Relaxed point defects in Tm2S3 (P21/m)

Each is one defect in a periodic cell, named by the atoms that it adds and removes. Nearby atoms may have rearranged, and its site needn't be the most stable one. Unless it was free, the lattice is the bulk crystal's, which may come from another functional.

Zn in place of one Tm atom (S36Tm23Zn, charge +1), relaxed in r2SCAN:
60
Lattice="-10.8625 0 -0.0012 3.5975 0 -10.5125 0 -11.6116 0" pbc="T T T"
Tm 0.107 -10.64 -10.471
Tm 0.154 -2.909 -10.478
Tm -3.769 -0.998 -10.491
S 2.127 -8.701 -10.08
S 2.265 -4.825 -10.143
S 2.261 -0.929 -10.074
S -2.547 -6.832 -9.369
S -2.481 -10.637 -9.332
S -2.462 -2.932 -9.299
Tm -7.516 -6.745 -8.528
Tm -7.442 -2.909 -8.535
Tm -7.498 -10.578 -8.401
S -5.272 -8.736 -8.179
S -5.299 -4.85 -8.18
S -5.304 -0.979 -8.137
S 0.507 -6.625 -7.93
S 0.671 -2.836 -7.862
S 0.57 -10.606 -7.826
Tm -3.738 -10.661 -7.031
Tm -3.769 -6.794 -7.034
Tm -3.753 -2.905 -7.012
S -7.869 -8.534 -6.51
S -7.845 -4.807 -6.305
Tm 0.372 -8.55 -6.211
Tm 0.424 -0.972 -6.156
Tm 0.319 -4.772 -6.112
S -7.809 -0.82 -6.134
S -2.273 -8.726 -5.917
S -2.316 -4.852 -5.91
S -2.228 -0.963 -5.915
S -4.936 -10.663 -4.607
S -5.008 -6.787 -4.601
S -4.977 -2.883 -4.592
Tm -7.651 -6.805 -4.533
Tm -7.623 -2.926 -4.356
S 0.55 -6.685 -4.233
S 0.561 -2.828 -4.208
Zn -7.061 -11.259 -4.136
S 0.909 -10.129 -3.853
Tm -3.522 -8.705 -3.525
Tm -3.54 -4.836 -3.497
Tm -3.462 -0.987 -3.497
S -8.119 -9.273 -3.215
S -7.874 -4.93 -2.667
S -7.9 -1.064 -2.55
S -1.918 -10.657 -2.422
S -2.016 -6.771 -2.345
S -1.955 -2.92 -2.338
Tm 0.216 -4.819 -2.032
Tm 0.214 -0.96 -1.875
Tm -0.021 -8.646 -1.829
S -4.921 -8.746 -1.301
S -4.801 -4.815 -1.2
S -4.751 -0.971 -1.198
S -9.505 -6.824 -0.465
S -9.518 -2.916 -0.387
S -9.559 -10.6 -0.347
Tm -7.391 -4.847 -0.053
Tm -7.476 -8.777 -0.041
Tm -3.564 -6.789 -0.005
